Relaxed point defects in CdO2Rb2 (I4/mmm)

Each is one defect in a periodic cell, named by the atoms that it adds and removes. Nearby atoms may have rearranged, and its site needn't be the most stable one. Unless it was free, the lattice is the bulk crystal's, which may come from another functional.

One O vacancy (Cd10O19Rb20, charge +1, atomic moments summing to 0.6 μB), relaxed in r2SCAN:
49
Lattice="2.0523 -6.1569 7.2193 2.0523 -6.1569 -7.2193 12.3137 4.1046 0" pbc="T T T"
Cd 14.347 -2.053 -7.196
O 6.037 -6.154 -5.254
O 10.381 -2.053 -5.254
Rb 8.208 -4.104 -4.781
Rb 12.18 -4.217 -4.741
Rb 4.232 -3.994 -4.743
Rb 14.335 -6.143 -2.463
Rb 2.081 -2.062 -2.458
Rb 2.051 -6.155 -2.375
Rb 6.17 -6.164 -2.431
Rb 10.233 -6.178 -2.418
Rb 6.185 -2.032 -2.417
Rb 10.247 -2.045 -2.431
O 4.081 -8.203 -1.98
O 8.199 -8.217 -1.97
O 4.091 -4.132 -1.979
O 8.21 -4.106 -1.972
O 12.327 -4.076 -1.98
O 8.218 0.006 -1.97
O 12.336 -0.005 -1.98
Cd 4.108 -8.283 -0.015
Cd 8.226 -8.204 -0.005
Cd 12.361 -8.202 -0.002
Cd 4.129 -4.127 -0.013
Cd 8.209 -4.105 -0.004
Cd 12.286 -4.082 -0.014
Cd 4.061 -0.006 -0.002
Cd 8.19 -0.007 -0.005
Cd 12.306 0.075 -0.014
O 4.101 -8.347 1.953
O 8.248 -8.202 1.963
O 4.118 -4.146 1.956
O 8.208 -4.104 1.963
O 12.294 -4.064 1.954
O 8.166 -0.007 1.964
O 12.313 0.14 1.953
Rb 6.173 -6.167 2.431
Rb 10.257 -6.154 2.433
Rb 6.158 -2.056 2.434
Rb 14.364 -2.052 2.408
Rb 10.242 -2.041 2.43
Rb 14.237 -6.041 2.475
Rb 2.179 -2.165 2.473
Rb 4.155 -4.113 4.779
Rb 8.209 -4.105 4.778
Rb 12.259 -4.101 4.773
O 2.053 -6.157 5.227
O 6.162 -6.171 5.252
O 10.259 -2.038 5.252

One Cd vacancy (Cd9O20Rb20, charge -2), relaxed in r2SCAN:
49
Lattice="2.0523 -6.1569 7.2193 2.0523 -6.1569 -7.2193 12.3137 4.1046 0" pbc="T T T"
O 6.232 -6.16 -5.257
O 10.183 -2.051 -5.257
Rb 3.983 -4.241 -4.808
Rb 8.208 -4.105 -4.763
Rb 12.434 -3.97 -4.809
O 2.051 -6.157 -4.726
Rb 6.134 -6.175 -2.484
Rb 10.277 -6.135 -2.496
Rb 6.142 -2.075 -2.496
Rb 10.286 -2.035 -2.484
Rb 14.503 -6.248 -2.395
Rb 1.916 -1.962 -2.394
Rb 2.053 -6.158 -2.135
O 4.192 -8.21 -1.962
O 8.249 -8.181 -1.962
O 4.199 -4.066 -1.962
O 8.21 -4.104 -1.966
O 12.221 -4.144 -1.962
O 8.173 -0.028 -1.962
O 12.229 0 -1.963
Cd 4.201 -8.223 0
Cd 8.22 -8.196 0
Cd 12.251 -8.196 0
Cd 12.23 -4.17 0
Cd 8.209 -4.105 0
Cd 4.187 -4.04 0
Cd 4.168 -0.014 0
Cd 8.198 -0.014 0
Cd 12.217 0.012 0
O 4.189 -8.211 1.962
O 8.245 -8.182 1.962
O 4.197 -4.067 1.961
O 8.207 -4.106 1.966
O 12.218 -4.144 1.962
O 8.168 -0.03 1.962
O 12.226 0 1.962
Rb 2.051 -6.158 2.137
Rb 14.501 -6.248 2.394
Rb 1.914 -1.962 2.394
Rb 6.131 -6.176 2.483
Rb 10.276 -6.135 2.495
Rb 6.141 -2.075 2.496
Rb 10.284 -2.035 2.484
O 2.053 -6.158 4.727
Rb 3.983 -4.241 4.808
Rb 8.21 -4.105 4.763
Rb 12.435 -3.969 4.808
O 6.235 -6.16 5.257
O 10.185 -2.051 5.257

One Cd vacancy (Cd9O20Rb20, charge -1, atomic moments summing to 0.9 μB), relaxed in r2SCAN:
49
Lattice="2.0523 -6.1569 7.2193 2.0523 -6.1569 -7.2193 12.3137 4.1046 0" pbc="T T T"
O 6.207 -6.163 -5.256
O 10.209 -2.047 -5.256
O 2.051 -6.158 -4.894
Rb 4.034 -4.184 -4.818
Rb 8.208 -4.105 -4.768
Rb 12.383 -4.027 -4.818
Rb 6.15 -6.168 -2.47
Rb 10.267 -6.142 -2.476
Rb 6.152 -2.068 -2.476
Rb 10.268 -2.042 -2.47
Rb 14.429 -6.199 -2.392
Rb 1.989 -2.012 -2.392
Rb 2.053 -6.157 -2.263
O 4.149 -8.2 -1.965
O 8.227 -8.198 -1.963
O 4.156 -4.086 -1.964
O 8.21 -4.105 -1.965
O 12.264 -4.124 -1.964
O 8.193 -0.012 -1.964
O 12.27 -0.01 -1.965
Cd 4.163 -8.209 -0.001
Cd 8.214 -8.206 0
Cd 12.262 -8.199 -0.001
Cd 4.156 -4.063 0
Cd 8.209 -4.105 0
Cd 12.261 -4.148 0
Cd 4.155 -0.011 0
Cd 8.205 -0.004 0
Cd 12.255 -0.001 0
O 4.148 -8.201 1.964
O 8.221 -8.202 1.963
O 4.151 -4.082 1.964
O 8.208 -4.105 1.965
O 12.265 -4.129 1.964
O 8.194 -0.009 1.963
O 12.268 -0.009 1.964
Rb 2.051 -6.158 2.264
Rb 14.441 -6.213 2.391
Rb 1.976 -1.998 2.391
Rb 6.149 -6.167 2.468
Rb 10.265 -6.144 2.474
Rb 6.152 -2.066 2.475
Rb 10.268 -2.043 2.469
Rb 4.048 -4.17 4.818
Rb 8.209 -4.105 4.768
Rb 12.371 -4.04 4.818
O 2.052 -6.157 4.907
O 6.209 -6.163 5.255
O 10.21 -2.047 5.255

One interstitial Rb atom (Cd10O20Rb21, charge +1), relaxed in r2SCAN:
51
Lattice="2.0523 -6.1569 7.2193 2.0523 -6.1569 -7.2193 12.3137 4.1046 0" pbc="T T T"
O 10.076 -1.875 -5.504
O 2.183 -6.091 -5.263
O 6.143 -6.149 -5.193
Rb 12.205 -3.443 -5.093
Rb 8.121 -4.021 -4.806
Rb 4.145 -4.091 -4.702
Rb 10.168 -1.991 -2.495
Rb 2.102 -6.167 -2.443
Rb 6.077 -6.142 -2.438
Rb 2.141 -2.124 -2.416
Rb 6.068 -1.988 -2.418
Rb 14.895 -6.265 -2.264
Rb 9.736 -6.049 -2.27
O 12.22 -4.066 -2.203
O 8.031 -3.963 -1.958
O 12.299 -0.067 -1.97
O 8.224 0.064 -1.978
O 4.175 -8.189 -1.906
O 8.143 -8.232 -1.91
O 4.098 -4.143 -1.898
Cd 12.42 -4.23 -0.251
Cd 12.203 -8.082 -0.25
Cd 7.943 -4.057 0.001
Cd 12.391 -0.073 -0.006
Cd 0.272 -0.048 0.002
Cd 8.136 0.069 -0.013
Cd 4.22 -8.182 0.059
Cd 8.093 -8.24 0.055
Cd 4.12 -4.128 0.064
Cd 4.089 0.019 0.064
O 12.502 -4.283 1.713
O 4.17 -8.233 2.016
O 8.142 -8.191 2.012
O 8.075 -4.174 1.954
O 4.121 -4.113 2.026
O 12.493 -0.107 1.96
O 8.04 0.112 1.953
Rb 10.368 -2.727 2.151
Rb 2.142 -6.244 2.415
Rb 10.168 -6.207 2.43
Rb 14.456 -6.113 2.431
Rb 6.115 -6.176 2.516
Rb 2.1 -2.076 2.473
Rb 6.114 -2.03 2.469
Rb 10.264 -0.004 3.369
Rb 12.411 -4.171 4.729
Rb 4.187 -4.122 4.781
Rb 8.158 -4.1 4.776
O 10.35 -2.096 5.019
O 2.234 -6.299 5.263
O 6.163 -6.126 5.321

One interstitial Cd atom (Cd11O20Rb20, charge +2), relaxed in r2SCAN:
51
Lattice="2.0523 -6.1569 7.2193 2.0523 -6.1569 -7.2193 12.3137 4.1046 0" pbc="T T T"
O 6.265 -6.152 -5.187
O 2.182 -6.052 -5.25
Rb 12.239 -3.494 -5.089
Rb 8.198 -4.029 -4.818
Rb 4.162 -4.068 -4.697
Rb 10.176 -2.023 -2.501
Rb 2.079 -6.128 -2.395
Rb 6.101 -6.115 -2.409
O 12.28 -4.404 -2.374
Rb 2.121 -2.13 -2.364
Rb 6.088 -1.975 -2.365
Rb 14.971 -6.184 -2.308
Rb 9.658 -6.128 -2.307
O 8.139 -8.321 -1.882
O 4.175 -8.096 -1.881
O 4.117 -4.13 -1.894
O 8.104 -3.924 -1.947
O 12.222 -0.117 -1.753
O 8.302 0.12 -1.753
Cd 12.233 -7.884 -0.374
Cd 12.393 -4.435 -0.376
Cd 7.986 -4.077 0.009
Cd 0.223 -0.026 0.011
Cd 8.122 -8.28 0.084
Cd 4.192 -8.139 0.085
Cd 4.084 -4.123 0.069
Cd 4.125 0.019 0.069
Cd 8.42 0.027 0.204
Cd 12.105 -0.031 0.204
O 12.173 -8.041 1.581
O 12.452 -4.282 1.578
O 4.095 -8.221 2.045
O 8.217 -8.2 2.043
O 8.078 -4.213 1.967
O 3.995 -4.11 2.033
Rb 10.337 -2.67 2.13
O 8.491 -0.003 2.202
O 12.033 -0.008 2.203
Rb 14.376 -2.128 2.401
Rb 6.097 -6.194 2.521
Rb 10.192 -6.214 2.479
Rb 14.434 -6.104 2.481
Rb 6.113 -2.119 2.491
Rb 2.098 -1.986 2.492
Cd 10.262 -0.004 3.51
Rb 12.4 -4.134 4.72
Rb 4.161 -4.145 4.809
Rb 8.183 -4.133 4.823
O 10.296 -1.757 4.848
O 2.159 -6.336 5.274
O 6.146 -6.13 5.325

One interstitial Cd atom (Cd11O20Rb20, charge +1, atomic moments summing to 0.7 μB), relaxed in r2SCAN:
51
Lattice="2.0523 -6.1569 7.2193 2.0523 -6.1569 -7.2193 12.3137 4.1046 0" pbc="T T T"
O 6.243 -6.158 -5.182
O 2.201 -6.052 -5.246
Rb 12.236 -3.503 -5.128
Rb 8.219 -4.037 -4.824
Rb 4.162 -4.07 -4.685
Rb 10.196 -2.037 -2.482
Rb 2.055 -6.152 -2.39
Rb 6.103 -6.121 -2.415
O 12.28 -4.383 -2.387
Rb 2.105 -2.142 -2.367
Rb 6.102 -1.964 -2.367
Rb 14.94 -6.198 -2.272
Rb 9.688 -6.115 -2.27
O 8.073 -3.943 -1.955
O 8.127 -8.309 -1.884
O 4.187 -8.109 -1.883
O 4.116 -4.134 -1.89
O 12.25 -0.095 -1.794
O 8.273 0.094 -1.796
Cd 12.24 -7.846 -0.356
Cd 12.391 -4.47 -0.357
Cd 7.98 -4.075 0.009
Cd 0.228 -0.028 0.009
Cd 8.123 -8.274 0.084
Cd 4.19 -8.146 0.085
Cd 4.094 -4.121 0.073
Cd 4.116 0.016 0.073
Cd 8.451 0.01 0.181
Cd 12.07 -0.016 0.182
O 12.155 -8.06 1.622
O 12.473 -4.257 1.622
O 4.112 -8.215 2.047
O 8.203 -8.205 2.046
O 8.061 -4.213 1.973
O 4.018 -4.105 2.036
Rb 10.339 -2.657 2.092
O 8.46 0.004 2.207
O 12.064 -0.009 2.208
Rb 14.356 -2.121 2.396
Rb 6.1 -6.193 2.534
Rb 10.212 -6.204 2.465
Rb 14.416 -6.111 2.467
Rb 6.139 -2.089 2.494
Rb 2.072 -2.016 2.495
Cd 10.261 -0.002 3.498
Rb 12.379 -4.121 4.738
Rb 4.158 -4.142 4.804
Rb 8.207 -4.111 4.829
O 10.297 -1.777 4.833
O 2.187 -6.319 5.265
O 6.144 -6.129 5.33

O in place of one Rb atom (Cd10O21Rb19, charge -1), loosely relaxed in r2SCAN:
50
Lattice="2.0523 -6.1569 7.2193 2.0523 -6.1569 -7.2193 12.3137 4.1046 0" pbc="T T T"
O 2.101 -6.132 -5.525
O 6.203 -6.138 -5.233
O 10.294 -1.986 -5.222
Rb 8.25 -4.068 -4.751
Rb 4.038 -4.193 -4.718
Rb 12.443 -3.94 -4.721
Rb 10.082 -6.291 -2.513
Rb 6.234 -2.009 -2.474
Rb 6.103 -6.147 -2.418
Rb 14.391 -5.978 -2.434
Rb 2.07 -2.063 -2.448
Rb 10.418 -1.993 -2.398
O 8.185 -8.281 -1.977
O 11.92 -4.484 -2.021
O 8.251 -4.087 -1.957
O 4.273 -3.928 -1.999
O 12.99 -3.364 -1.955
O 8.243 0.039 -1.977
O 4.363 -8.366 -1.932
O 12.153 0.303 -1.919
Cd 4.129 -4.044 -0.053
Cd 4.197 -8.26 0.013
Cd 8.165 -8.269 -0.01
Cd 12.322 -8.126 0.029
Cd 12.24 -4.185 0.009
Cd 8.249 -4.082 0.007
Cd 4.138 0.009 0.018
Cd 8.249 0.041 -0.013
Cd 12.28 0.138 0.024
O 4.112 -4.093 1.913
O 4.119 -8.201 1.982
O 8.208 -8.214 1.953
O 8.23 -4.082 1.976
O 12.281 -4.088 1.964
O 8.209 0.02 1.95
O 12.321 0.041 1.992
Rb 2.05 -6.141 2.25
Rb 6.156 -6.172 2.443
Rb 6.122 -2.069 2.417
Rb 10.278 -6.153 2.461
Rb 10.289 -1.958 2.478
Rb 1.973 -1.937 2.538
Rb 14.532 -6.242 2.579
Rb 4.157 -4.176 4.682
Rb 12.26 -3.983 4.718
Rb 8.232 -4.1 4.777
O 14.34 -1.99 4.998
O 6.217 -6.151 5.271
O 10.207 -1.988 5.285
Cd 2.062 -6.111 6.96

O in place of one Rb atom (Cd10O21Rb19, charge -3), loosely relaxed in r2SCAN:
50
Lattice="2.0523 -6.1569 7.2193 2.0523 -6.1569 -7.2193 12.3137 4.1046 0" pbc="T T T"
O 2.101 -6.04 -5.585
O 6.166 -6.18 -5.206
O 10.233 -2.024 -5.198
Rb 12.371 -3.904 -4.845
Rb 4.056 -4.158 -4.728
Rb 8.273 -4.06 -4.743
Rb 3.902 -8.01 -4.578
Rb 10.177 -6.23 -2.585
Rb 2.066 -2.04 -2.48
Rb 6.186 -6.132 -2.4
Rb 14.319 -5.904 -2.394
Rb 6.269 -2.071 -2.388
O 13.11 -3.31 -2.287
Rb 10.541 -2.046 -2.318
O 8.233 -8.256 -1.991
O 12.06 -4.346 -2.032
O 8.171 -4.092 -1.959
O 4.229 -3.938 -2.01
O 4.44 -8.359 -1.904
O 8.248 0.044 -1.932
O 12.178 0.39 -1.906
Cd 4.085 -4.056 -0.063
Cd 4.228 -8.248 0.034
Cd 8.328 -8.112 -0.004
Cd 12.067 -7.811 0.026
Cd 8.639 -4.387 0.027
Cd 4.123 -0.019 0.046
Cd 8.258 0.024 0.013
Cd 12.308 0.191 0.034
Cd 11.601 -4.785 0.133
O 4.093 -4.1 1.9
O 8.168 -8.262 1.981
O 4.143 -8.185 2
O 8.168 -4.109 2.023
O 12.359 -4.087 1.958
O 8.196 -0.016 1.959
O 12.33 0.083 2
Rb 14.293 -2.08 2.168
Rb 6.185 -2.115 2.381
Rb 10.33 -2.046 2.422
Rb 6.198 -6.152 2.452
Rb 14.409 -6.19 2.543
Rb 10.212 -6.261 2.65
Rb 4.203 -4.14 4.647
Rb 12.237 -3.943 4.727
Rb 8.265 -4.064 4.815
O 2.087 -6.066 4.94
O 6.224 -6.165 5.299
O 10.225 -2.017 5.254
Cd 2.087 -6.044 6.901

O in place of one Rb atom (Cd10O21Rb19, charge -2, atomic moments summing to 0.7 μB), loosely relaxed in r2SCAN:
50
Lattice="2.0523 -6.1569 7.2193 2.0523 -6.1569 -7.2193 12.3137 4.1046 0" pbc="T T T"
O 2.084 -6.085 -5.566
O 6.193 -6.156 -5.222
O 10.245 -1.996 -5.204
Rb 12.391 -3.93 -4.826
Rb 4.032 -4.189 -4.716
Rb 8.27 -4.067 -4.738
Rb 10.132 -6.255 -2.526
Rb 2.07 -2.04 -2.472
Rb 6.155 -6.129 -2.409
Rb 14.356 -5.914 -2.416
Rb 6.252 -2.048 -2.427
Rb 10.509 -2.011 -2.357
O 13.046 -3.352 -2.208
O 8.214 -8.277 -1.974
O 11.999 -4.391 -2.035
O 8.225 -4.088 -1.955
O 4.254 -3.935 -2.007
O 4.423 -8.355 -1.924
O 8.241 0.033 -1.941
O 12.175 0.362 -1.919
Cd 4.104 -4.045 -0.06
Cd 4.233 -8.253 0.018
Cd 8.21 -8.236 -0.001
Cd 12.217 -7.95 0.032
Cd 8.464 -4.185 0.029
Cd 4.138 0.001 0.029
Cd 8.252 0.015 0.013
Cd 12.304 0.176 0.022
Cd 11.786 -4.592 0.096
O 4.099 -4.088 1.904
O 8.176 -8.252 1.973
O 4.149 -8.188 1.984
O 8.222 -4.096 2.02
O 12.339 -4.099 1.991
O 8.202 -0.01 1.967
O 12.329 0.07 1.989
Rb 14.317 -2.072 2.186
Rb 6.18 -6.156 2.445
Rb 6.156 -2.094 2.412
Rb 10.332 -1.991 2.464
Rb 10.227 -6.221 2.577
Rb 14.467 -6.203 2.553
Rb 1.91 -1.891 2.583
Rb 4.174 -4.168 4.652
Rb 12.241 -3.962 4.745
Rb 8.262 -4.079 4.805
O 2.054 -6.075 4.958
O 6.23 -6.153 5.282
O 10.221 -1.983 5.27
Cd 2.063 -6.07 6.921

O in place of one Cd atom (Cd9O21Rb20, charge -2), loosely relaxed in r2SCAN:
50
Lattice="2.0523 -6.1569 7.2193 2.0523 -6.1569 -7.2193 12.3137 4.1046 0" pbc="T T T"
O 2.051 -6.151 -5.971
O 6.244 -6.163 -5.277
O 10.174 -2.045 -5.271
Rb 3.985 -4.262 -4.885
Rb 12.437 -3.943 -4.884
Rb 8.21 -4.105 -4.779
O 2.054 -6.154 -4.475
Rb 6.136 -6.191 -2.511
Rb 10.286 -6.13 -2.519
Rb 6.138 -2.079 -2.521
Rb 10.287 -2.019 -2.508
Rb 14.523 -6.265 -2.423
Rb 1.901 -1.949 -2.427
O 4.18 -8.214 -1.996
O 8.263 -8.174 -1.977
Rb 2.055 -6.157 -1.971
O 4.201 -4.095 -2.005
O 8.212 -4.105 -1.982
O 12.226 -4.116 -2.005
O 8.162 -0.034 -1.975
O 12.243 0.002 -1.991
Cd 4.236 -8.269 -0.034
Cd 8.213 -8.203 -0.017
Cd 12.258 -8.188 -0.015
Cd 12.205 -4.202 -0.045
Cd 8.21 -4.105 -0.016
Cd 4.216 -4.007 -0.045
Cd 4.163 -0.021 -0.021
Cd 8.209 -0.007 -0.014
Cd 12.186 0.059 -0.029
O 4.212 -8.227 1.927
O 8.218 -8.204 1.946
O 12.217 -4.187 1.915
O 8.209 -4.104 1.95
O 4.198 -4.021 1.915
O 8.201 -0.006 1.948
O 12.208 0.02 1.933
Rb 2.052 -6.158 1.993
Rb 14.52 -6.258 2.314
Rb 1.9 -1.948 2.31
Rb 6.115 -6.168 2.458
Rb 10.261 -6.145 2.483
Rb 6.158 -2.064 2.481
Rb 10.305 -2.042 2.462
O 2.055 -6.16 4.529
Rb 8.212 -4.105 4.745
Rb 3.962 -4.265 4.778
Rb 12.459 -3.945 4.78
O 6.231 -6.165 5.234
O 10.192 -2.045 5.24

O in place of one Cd atom (Cd9O21Rb20, charge +1, atomic moments summing to 0.9 μB), loosely relaxed in r2SCAN:
50
Lattice="2.0523 -6.1569 7.2193 2.0523 -6.1569 -7.2193 12.3137 4.1046 0" pbc="T T T"
O 2.104 -6.267 -6.073
O 6.109 -6.154 -5.253
O 10.321 -2.069 -5.252
Rb 12.296 -4.156 -4.833
Rb 4.132 -4.072 -4.826
Rb 8.214 -4.113 -4.777
Rb 2.056 -6.163 -2.483
Rb 6.172 -6.157 -2.437
Rb 10.265 -6.171 -2.436
Rb 14.345 -6.158 -2.39
Rb 2.081 -2.068 -2.374
Rb 6.161 -2.053 -2.435
Rb 10.254 -2.072 -2.435
O 4.071 -8.224 -1.976
O 8.2 -8.23 -1.966
O 4.053 -4.134 -1.974
O 8.211 -4.115 -1.965
O 12.377 -4.095 -1.975
O 8.23 0.008 -1.967
O 12.354 -0.009 -1.977
Cd 4.079 -8.192 -0.001
Cd 8.208 -8.218 0
Cd 12.332 -8.229 0.001
O 16.177 -7.615 0.001
Cd 4.076 -4.141 0
Cd 8.211 -4.116 0
Cd 12.354 -4.092 0
Cd 4.089 0.008 -0.001
Cd 8.219 -0.003 -0.001
Cd 12.345 -0.031 0
O 4.071 -8.228 1.975
O 8.199 -8.232 1.966
O 4.054 -4.135 1.974
O 8.212 -4.114 1.965
O 12.378 -4.096 1.975
O 8.229 0.007 1.966
O 12.354 -0.011 1.976
Rb 6.172 -6.158 2.436
Rb 10.266 -6.17 2.436
Rb 14.345 -6.16 2.389
Rb 2.082 -2.07 2.376
Rb 6.161 -2.053 2.434
Rb 10.254 -2.072 2.436
Rb 2.057 -6.165 2.485
Rb 12.298 -4.153 4.834
Rb 4.134 -4.069 4.825
Rb 8.214 -4.112 4.776
O 6.111 -6.154 5.251
O 10.319 -2.069 5.253
O 2.107 -6.228 6.048

Rb in place of one O atom (Cd10O19Rb21, charge +1), relaxed in r2SCAN:
50
Lattice="2.0523 -6.1569 7.2193 2.0523 -6.1569 -7.2193 12.3137 4.1046 0" pbc="T T T"
O 6.121 -6.175 -5.185
O 10.707 -1.92 -5.203
Rb 12.074 -4.525 -5.02
Rb 8.202 -4.141 -4.784
Rb 4.261 -4.067 -4.675
Rb 13.321 -1.852 -3.943
Rb 14.389 -6.177 -2.57
Rb 10.206 -6.223 -2.464
Rb 6.176 -2.07 -2.457
Rb 10.119 -2.001 -2.514
Rb 6.218 -6.243 -2.382
Rb 2.066 -2.048 -2.416
O 12.453 -3.938 -2.308
O 12.332 -0.078 -2.135
O 8.18 0.021 -2.06
O 8.268 -4.131 -1.964
O 4.228 -8.404 -1.914
O 8.24 -8.234 -1.946
O 4.177 -4.185 -1.931
Rb 2.528 -6.379 -1.21
Cd 12.068 -3.975 -0.371
Cd 4.166 -11.993 -0.199
Cd 12.3 0.023 -0.165
Cd 8.042 -0.097 -0.106
Cd 8.232 -8.253 0.013
Cd 8.195 -4.114 0.005
Cd 4.284 -3.938 0.019
Cd 4.344 -8.793 0.058
Cd 12.519 -8.077 0.054
Cd 4.103 -0.047 0.06
O 11.949 -3.895 1.584
O 12.319 0.086 1.803
O 8.012 -0.121 1.861
O 4.149 -8.32 1.993
O 8.28 -8.239 1.979
O 4.121 -4.06 1.967
O 8.141 -4.139 1.97
Rb 2.054 -6.053 2.32
Rb 13.975 -5.428 2.319
Rb 6.148 -6.216 2.449
Rb 10.216 -6.117 2.364
Rb 10.146 -2.035 2.446
Rb 2.13 -2.117 2.469
Rb 6.129 -2.098 2.496
Rb 4.232 -4.22 4.737
Rb 8.198 -4.102 4.792
Rb 12.217 -4.006 4.828
O 14.324 -2.162 4.994
O 6.247 -6.228 5.311
O 10.229 -1.967 5.318

Rb in place of one O atom (Cd10O19Rb21, charge +3), relaxed in r2SCAN:
50
Lattice="2.0523 -6.1569 7.2193 2.0523 -6.1569 -7.2193 12.3137 4.1046 0" pbc="T T T"
O 10.819 -1.812 -5.26
O 6.127 -6.199 -5.229
Rb 11.841 -4.466 -4.976
Rb 8.186 -4.111 -4.8
Rb 4.435 -4.145 -4.575
Rb 13.425 -1.985 -3.906
Rb 14.153 -5.94 -2.634
Rb 6.231 -2.027 -2.451
Rb 10.154 -1.964 -2.52
Rb 10.153 -6.19 -2.432
Rb 2.209 -2.105 -2.365
Rb 6.258 -6.164 -2.338
O 12.312 -3.945 -2.212
O 12.494 -0.119 -2.09
O 8.196 0.064 -2.103
O 8.26 -4.075 -1.98
O 8.195 -8.255 -1.949
O 4.141 -8.069 -1.807
O 4.226 -4.072 -1.849
Rb 2.402 -6.123 -1.024
Cd 3.997 -11.972 -0.281
Cd 12.066 -3.904 -0.254
Cd 8.019 -0.083 -0.154
Cd 12.262 0.258 -0.166
Cd 4.251 -9.073 -0.149
Cd 8.188 -8.252 0.007
Cd 12.572 -7.981 0.009
Cd 8.221 -4.045 -0.013
Cd 4.176 -0.045 0.022
Cd 4.392 -3.942 0.108
O 4.09 -10.568 1.23
O 12.158 -3.697 1.702
O 7.924 -0.129 1.81
O 12.269 0.522 1.791
O 8.196 -8.205 1.97
O 4.117 -4.247 2.032
O 8.211 -4.09 1.959
Rb 10.241 -6.11 2.322
Rb 10.077 -1.97 2.395
Rb 6.343 -6.089 2.467
Rb 14.007 -5.464 2.463
Rb 6.134 -2.084 2.499
Rb 14.045 -1.683 2.48
Rb 2.28 -2.108 2.568
Rb 4.345 -4.222 4.738
Rb 12.086 -4.006 4.739
Rb 8.254 -4.019 4.821
O 14.372 -2.395 5.119
O 6.24 -6.194 5.274
O 10.297 -1.866 5.276

Rb in place of one O atom (Cd10O19Rb21, charge +2, atomic moments summing to 0.5 μB), relaxed in r2SCAN:
50
Lattice="2.0523 -6.1569 7.2193 2.0523 -6.1569 -7.2193 12.3137 4.1046 0" pbc="T T T"
O 6.14 -6.19 -5.214
O 10.762 -1.861 -5.24
Rb 11.924 -4.488 -4.959
Rb 8.192 -4.103 -4.781
Rb 4.423 -4.123 -4.593
Rb 13.411 -1.928 -3.953
Rb 14.245 -5.993 -2.583
Rb 10.15 -1.964 -2.519
Rb 10.166 -6.19 -2.417
Rb 2.161 -2.082 -2.421
Rb 6.2 -2.029 -2.421
Rb 6.203 -6.219 -2.327
O 12.343 -3.937 -2.216
O 12.442 -0.082 -2.148
O 8.184 0.061 -2.07
O 8.247 -4.084 -1.968
O 4.147 -8.375 -1.857
O 8.217 -8.214 -1.905
O 4.183 -4.102 -1.871
Rb 2.494 -6.304 -1.152
Cd 4.05 -11.805 -0.406
Cd 12.048 -3.907 -0.264
Cd 12.279 0.156 -0.196
Cd 8.027 -0.072 -0.119
Cd 12.535 -8.035 0.025
Cd 8.21 -4.046 0
Cd 4.153 -0.033 0.035
Cd 8.169 -8.215 0.059
Cd 4.308 -3.939 0.087
Cd 4.5 -8.654 0.174
O 4.115 -10.597 1.19
O 12.066 -3.766 1.699
O 7.947 -0.11 1.845
O 12.267 0.344 1.771
O 8.25 -8.179 2.026
O 4.106 -4.117 2.032
O 8.189 -4.079 1.97
Rb 14.03 -5.458 2.339
Rb 10.235 -6.09 2.352
Rb 10.102 -1.963 2.431
Rb 14.141 -1.755 2.386
Rb 6.276 -6.075 2.479
Rb 2.192 -2.08 2.529
Rb 6.128 -2.069 2.519
Rb 12.142 -4.02 4.744
Rb 4.283 -4.142 4.76
Rb 8.222 -4.028 4.829
O 14.357 -2.331 5.025
O 6.214 -6.188 5.288
O 10.269 -1.91 5.29

Rb in place of one Cd atom (Cd9O20Rb21, charge -1), relaxed in r2SCAN:
50
Lattice="2.0523 -6.1569 7.2193 2.0523 -6.1569 -7.2193 12.3137 4.1046 0" pbc="T T T"
O 6.226 -6.163 -5.256
O 10.238 -2.032 -5.257
O 2.079 -6.222 -4.817
Rb 8.229 -4.115 -4.768
Rb 12.371 -4.025 -4.76
Rb 4.075 -4.198 -4.701
Rb 14.386 -6.149 -2.583
Rb 6.17 -6.209 -2.473
Rb 10.261 -6.168 -2.479
Rb 6.173 -2.075 -2.465
Rb 10.272 -2.074 -2.452
Rb 1.998 -2.014 -2.413
Rb 2.058 -6.172 -2.186
O 4.179 -8.272 -1.956
O 8.245 -8.233 -1.964
O 12.255 -4.177 -1.961
O 4.219 -4.107 -1.958
O 8.216 -4.131 -1.966
O 8.204 -0.028 -1.963
O 12.237 -0.014 -1.954
Cd 4.2 -8.153 0
Cd 8.221 -8.247 0
Cd 12.262 -8.176 0
Rb 16.047 -7.435 -0.001
Cd 12.263 -4.201 0
Cd 4.205 -4.086 0.001
Cd 8.209 -4.136 0.001
Cd 4.168 -0.007 0
Cd 8.222 -0.015 0.001
Cd 12.23 0.007 0.001
O 4.177 -8.263 1.957
O 8.238 -8.232 1.964
O 12.249 -4.176 1.961
O 4.211 -4.102 1.959
O 8.213 -4.13 1.967
O 8.199 -0.029 1.964
O 12.233 -0.009 1.955
Rb 2.056 -6.173 2.188
Rb 1.994 -2.009 2.413
Rb 6.167 -6.206 2.473
Rb 10.258 -6.168 2.48
Rb 6.17 -2.074 2.466
Rb 10.271 -2.073 2.452
Rb 14.39 -6.15 2.581
Rb 4.079 -4.199 4.701
O 2.087 -6.229 4.82
Rb 8.233 -4.116 4.769
Rb 12.374 -4.029 4.759
O 6.231 -6.163 5.256
O 10.247 -2.031 5.258
